Relaxed structures: Pa-3 MgTe2(100) on P3121 Se(10-10)

3 cells of MgTe2(100) on 7 of Se(10-10), with [011] along [2-423]; the film is strained by +4.9% and −2.7% in the plane and −0.5% along its normal. The learned potential PET-MAD placed the film on the substrate, for up to three pairs of terminations. DFT then relaxed up to 6 Å on each side of the interface, with the rest of the substrate held and the rest of the film rigid, and the same atoms of each slab alone.

The interface (42 Mg, 126 Se and 84 Te atoms), relaxed in r2SCAN+rVV10:
252
Lattice="-8.6239 5.0312 0 -4.312 -15.0937 0 0 0 60.48" pbc="T T F"
Se -10.334 -10.168 7.285
Se -6.022 -10.168 7.285
Se -10.334 -5.137 7.285
Se -6.022 -5.137 7.285
Se -1.71 -5.137 7.285
Se -6.022 -0.106 7.285
Se -1.71 -0.106 7.285
Se -11.751 -8.465 8.064
Se -7.44 -8.465 8.064
Se -3.128 -8.465 8.064
Se -7.44 -3.433 8.064
Se -3.128 -3.434 8.064
Se -7.44 1.598 8.064
Se -3.127 1.598 8.064
Se -6.005 -11.834 8.98
Se -10.316 -6.803 8.98
Se -6.005 -6.803 8.98
Se -10.316 -1.772 8.98
Se -6.005 -1.772 8.98
Se -1.692 -1.772 8.98
Se -6.005 3.26 8.98
Se -12.48 -10.075 11.165
Se -8.168 -10.075 11.165
Se -3.856 -10.075 11.165
Se -8.168 -5.044 11.165
Se -3.856 -5.044 11.165
Se -8.168 -0.013 11.165
Se -3.856 -0.013 11.165
Se -5.294 -13.417 12.009
Se -9.606 -8.385 12.009
Se -5.294 -8.385 12.009
Se -9.606 -3.354 12.009
Se -5.294 -3.354 12.009
Se -0.982 -3.354 12.009
Se -5.294 1.677 12.009
Se -8.133 -11.74 12.86
Se -3.821 -11.74 12.86
Se -8.133 -6.708 12.86
Se -3.821 -6.708 12.86
Se -8.133 -1.677 12.86
Se -3.821 -1.677 12.86
Se -8.133 3.354 12.86
Se -10.289 -10.062 14.893
Se -5.977 -10.062 14.893
Se -10.289 -5.031 14.893
Se -5.977 -5.031 14.893
Se -1.665 -5.031 14.893
Se -5.977 0 14.893
Se -1.665 0 14.893
Se -11.762 -8.385 15.744
Se -7.45 -8.385 15.744
Se -3.138 -8.385 15.744
Se -7.45 -3.354 15.744
Se -3.138 -3.354 15.744
Se -7.45 1.677 15.744
Se -3.138 1.677 15.744
Se -5.977 -11.74 16.594
Se -10.289 -6.708 16.594
Se -5.977 -6.708 16.594
Se -10.289 -1.677 16.594
Se -5.977 -1.677 16.594
Se -1.665 -1.677 16.594
Se -5.977 3.354 16.594
Se -12.445 -10.062 18.627
Se -8.133 -10.062 18.627
Se -3.821 -10.062 18.627
Se -8.133 -5.031 18.627
Se -3.821 -5.031 18.627
Se -8.133 0 18.627
Se -3.821 0 18.627
Se -5.294 -13.417 19.478
Se -9.606 -8.385 19.478
Se -5.294 -8.385 19.478
Se -9.606 -3.354 19.478
Se -5.294 -3.354 19.478
Se -0.982 -3.354 19.478
Se -5.294 1.677 19.478
Se -8.133 -11.74 20.329
Se -3.821 -11.74 20.329
Se -8.133 -6.708 20.329
Se -3.821 -6.708 20.329
Se -8.133 -1.677 20.329
Se -3.821 -1.677 20.329
Se -8.133 3.354 20.329
Se -10.289 -10.062 22.361
Se -5.977 -10.062 22.361
Se -10.289 -5.031 22.361
Se -5.977 -5.031 22.361
Se -1.665 -5.031 22.361
Se -5.977 0 22.361
Se -1.665 0 22.361
Se -3.156 -3.341 23.126
Se -11.744 -8.377 23.203
Se -3.156 -8.383 23.198
Se -3.132 1.697 23.17
Se -7.436 -8.387 23.258
Se -7.425 -3.357 23.26
Se -7.439 1.656 23.279
Se -5.953 -11.747 24.038
Se -1.704 -1.679 24.049
Se -10.286 -6.694 24.068
Se -5.983 -6.683 24.087
Se -10.356 -1.662 24.084
Se -5.953 -1.671 24.062
Se -5.976 3.355 24.079
Se -12.536 -10.07 26.045
Se -3.852 -4.878 25.994
Se -3.77 0.139 26.04
Se -3.81 -9.988 26.093
Se -8.04 -10.125 26.201
Se -8.24 -5.002 26.465
Se -8.117 -0.188 26.569
Se -9.636 -8.497 26.834
Se -5.22 -13.374 27.005
Se -5.28 -8.316 27.004
Se -9.602 1.596 26.987
Se -5.3 1.654 27.094
Se -5.013 -3.183 27.202
Se -9.786 -3.411 27.298
Se -3.364 -1.539 27.64
Se -3.575 -11.751 27.682
Se -3.92 -6.533 27.793
Se -8.201 -11.749 27.939
Se -8.232 3.406 27.859
Se -8.427 -6.807 28.007
Se -8.364 -1.781 28.335
Te -11.474 -9.418 30.336
Te -5.588 -11.454 30.442
Te -6.94 -4.876 30.46
Te -5.773 -1.009 30.456
Te -4.32 -7.877 30.592
Te -8.282 1.775 30.636
Mg -5.598 -14.208 31.393
Mg -8.61 -0.958 31.36
Mg -3.104 -10.229 31.536
Mg -7.133 -7.543 31.516
Mg -4.563 -3.41 31.46
Mg -5.919 3.347 31.502
Te -10.199 -7.535 31.947
Te -3.014 -5.821 31.935
Te -1.767 -1.945 31.878
Te -4.406 0.909 31.938
Te -8.965 -3.736 31.969
Te -7.549 -10.354 32.066
Te -8.092 0.109 33.986
Te -5.168 -13.287 34.053
Te -3.974 -9.451 34.103
Te -6.593 -6.561 34.097
Te -5.407 -2.742 34.078
Te -6.856 3.973 34.103
Mg -6.581 -10.876 34.815
Mg -10.833 -8.33 34.795
Mg -3.609 -6.649 34.788
Mg -8.029 -4.156 34.798
Mg -0.856 -2.494 34.753
Mg -5.099 0.069 34.754
Te -7.912 -8.451 35.622
Te -10.595 -5.564 35.605
Te -3.408 -3.887 35.605
Te -9.35 -1.743 35.622
Te -2.163 -0.066 35.622
Te -4.846 2.821 35.605
Te -11.508 -9.285 37.54
Te -4.321 -7.608 37.54
Te -5.758 -0.9 37.54
Te -5.564 -11.428 37.552
Te -7.001 -4.72 37.552
Te -8.438 1.988 37.552
Mg -2.954 -10.032 38.327
Mg -7.265 -7.511 38.333
Mg -4.391 -3.323 38.327
Mg -8.702 -0.803 38.333
Mg -1.515 0.874 38.333
Mg -5.828 3.385 38.327
Te -7.539 -10.294 39.125
Te -10.21 -7.422 39.124
Te -3.023 -5.744 39.124
Te -8.977 -3.585 39.125
Te -1.79 -1.908 39.125
Te -4.461 0.964 39.124
Te -5.18 -13.297 41.045
Te -3.945 -9.459 41.044
Te -6.617 -6.588 41.045
Te -5.382 -2.75 41.044
Te -8.055 0.12 41.045
Te -6.819 3.958 41.044
Mg -6.545 -10.874 41.84
Mg -10.859 -8.351 41.836
Mg -3.673 -6.674 41.836
Mg -7.983 -4.165 41.84
Mg -0.796 -2.488 41.84
Mg -5.11 0.035 41.836
Te -7.912 -8.451 42.632
Te -10.595 -5.564 42.616
Te -3.408 -3.887 42.616
Te -9.35 -1.743 42.632
Te -2.163 -0.066 42.632
Te -4.846 2.821 42.616
Te -5.564 -11.428 44.563
Te -11.508 -9.285 44.55
Te -4.321 -7.608 44.55
Te -7.001 -4.72 44.563
Te -5.758 -0.9 44.55
Te -8.438 1.988 44.563
Mg -2.954 -10.032 45.337
Mg -7.265 -7.511 45.344
Mg -4.391 -3.323 45.337
Mg -8.702 -0.803 45.344
Mg -1.515 0.874 45.344
Mg -5.828 3.385 45.337
Te -7.539 -10.294 46.136
Te -10.21 -7.422 46.135
Te -3.023 -5.744 46.135
Te -8.977 -3.585 46.136
Te -1.79 -1.908 46.136
Te -4.461 0.964 46.135
Te -5.18 -13.297 48.056
Te -3.945 -9.459 48.055
Te -6.617 -6.588 48.056
Te -5.382 -2.75 48.055
Te -8.055 0.12 48.056
Te -6.819 3.958 48.055
Mg -6.488 -10.881 48.891
Mg -10.903 -8.387 48.894
Mg -3.717 -6.71 48.894
Mg -7.925 -4.173 48.891
Mg -0.738 -2.496 48.891
Mg -5.154 -0.002 48.894
Te -10.551 -5.586 49.535
Te -3.364 -3.909 49.535
Te -4.801 2.799 49.535
Te -7.937 -8.479 49.573
Te -9.374 -1.771 49.573
Te -2.187 -0.094 49.573
Te -5.584 -11.368 51.705
Te -11.529 -9.212 51.712
Te -4.342 -7.535 51.712
Te -7.021 -4.66 51.705
Te -5.779 -0.827 51.712
Te -8.458 2.049 51.705
Mg -9.961 -11.613 52.129
Mg -11.398 -4.905 52.129
Mg -4.212 -3.228 52.129
Mg -7.462 -7.491 52.159
Mg -8.899 -0.783 52.159
Mg -1.713 0.894 52.159
Te -7.59 -10.158 53.203
Te -10.235 -7.268 53.233
Te -3.048 -5.591 53.233
Te -9.027 -3.45 53.203
Te -1.841 -1.773 53.203
Te -4.486 1.118 53.233

The strained slab of Pa-3 MgTe2(100) alone (42 Mg and 84 Te atoms), relaxed in r2SCAN+rVV10:
126
Lattice="-8.6239 5.0312 0 -4.312 -15.0937 0 0 0 35.84" pbc="T T F"
Te -5.527 -11.616 6.519
Te -11.436 -9.456 6.486
Te -4.249 -7.779 6.485
Te -6.963 -4.909 6.518
Te -5.688 -1.069 6.486
Te -8.402 1.8 6.517
Mg -5.556 -14.28 7.581
Mg -3.175 -10.189 7.603
Mg -6.993 -7.571 7.582
Mg -4.613 -3.48 7.602
Mg -8.432 -0.863 7.581
Mg -6.051 3.227 7.602
Te -7.496 -10.387 8.041
Te -10.186 -7.522 8.047
Te -3.001 -5.845 8.047
Te -8.933 -3.68 8.04
Te -1.747 -2.002 8.04
Te -4.438 0.863 8.047
Te -5.14 -13.291 10.182
Te -3.977 -9.471 10.205
Te -6.577 -6.582 10.182
Te -5.415 -2.762 10.205
Te -8.015 0.126 10.182
Te -6.852 3.946 10.205
Mg -6.588 -10.888 10.861
Mg -10.802 -8.345 10.864
Mg -3.616 -6.668 10.864
Mg -8.025 -4.179 10.861
Mg -0.839 -2.502 10.861
Mg -5.053 0.041 10.864
Te -7.896 -8.472 11.707
Te -10.579 -5.585 11.69
Te -3.393 -3.907 11.69
Te -9.334 -1.763 11.707
Te -2.147 -0.086 11.707
Te -4.83 2.801 11.69
Te -5.548 -11.448 13.637
Te -11.492 -9.306 13.625
Te -4.305 -7.629 13.625
Te -6.985 -4.74 13.637
Te -5.743 -0.92 13.625
Te -8.422 1.968 13.637
Mg -2.938 -10.052 14.412
Mg -7.249 -7.532 14.418
Mg -4.375 -3.344 14.412
Mg -8.686 -0.823 14.418
Mg -1.5 0.854 14.418
Mg -5.813 3.365 14.412
Te -7.524 -10.314 15.211
Te -10.194 -7.442 15.209
Te -3.008 -5.765 15.209
Te -8.961 -3.606 15.211
Te -1.774 -1.929 15.211
Te -4.445 0.944 15.209
Te -5.164 -13.317 17.131
Te -3.929 -9.479 17.13
Te -6.602 -6.609 17.131
Te -5.366 -2.771 17.13
Te -8.039 0.1 17.131
Te -6.804 3.938 17.13
Mg -6.53 -10.894 17.925
Mg -10.844 -8.371 17.921
Mg -3.657 -6.694 17.921
Mg -7.967 -4.186 17.925
Mg -0.78 -2.509 17.925
Mg -5.094 0.014 17.921
Te -7.896 -8.472 18.717
Te -10.579 -5.585 18.701
Te -3.393 -3.907 18.701
Te -9.334 -1.763 18.717
Te -2.147 -0.086 18.717
Te -4.83 2.801 18.701
Te -5.548 -11.448 20.648
Te -11.492 -9.306 20.635
Te -4.305 -7.629 20.635
Te -6.985 -4.74 20.648
Te -5.743 -0.92 20.635
Te -8.422 1.968 20.648
Mg -2.938 -10.052 21.422
Mg -7.249 -7.532 21.429
Mg -4.375 -3.344 21.422
Mg -8.686 -0.823 21.429
Mg -1.5 0.854 21.429
Mg -5.813 3.365 21.422
Te -7.524 -10.314 22.221
Te -10.194 -7.442 22.22
Te -3.008 -5.765 22.22
Te -8.961 -3.606 22.221
Te -1.774 -1.929 22.221
Te -4.445 0.944 22.22
Te -5.164 -13.317 24.141
Te -3.929 -9.479 24.14
Te -6.602 -6.609 24.141
Te -5.366 -2.771 24.14
Te -8.039 0.1 24.141
Te -6.804 3.938 24.14
Mg -6.472 -10.901 24.976
Mg -10.887 -8.407 24.979
Mg -3.701 -6.73 24.979
Mg -7.909 -4.193 24.976
Mg -0.723 -2.516 24.976
Mg -5.138 -0.022 24.979
Te -10.535 -5.606 25.62
Te -3.348 -3.929 25.62
Te -4.786 2.779 25.62
Te -7.921 -8.5 25.658
Te -9.358 -1.791 25.658
Te -2.172 -0.114 25.658
Te -5.568 -11.388 27.791
Te -11.513 -9.232 27.797
Te -4.326 -7.555 27.797
Te -7.005 -4.68 27.791
Te -5.764 -0.847 27.797
Te -8.443 2.028 27.791
Mg -9.945 -11.633 28.214
Mg -7.446 -7.511 28.244
Mg -11.382 -4.925 28.214
Mg -4.196 -3.248 28.214
Mg -8.883 -0.803 28.244
Mg -1.697 0.874 28.244
Te -7.574 -10.179 29.288
Te -10.219 -7.288 29.318
Te -3.033 -5.611 29.318
Te -9.012 -3.47 29.288
Te -1.825 -1.793 29.288
Te -4.47 1.097 29.318
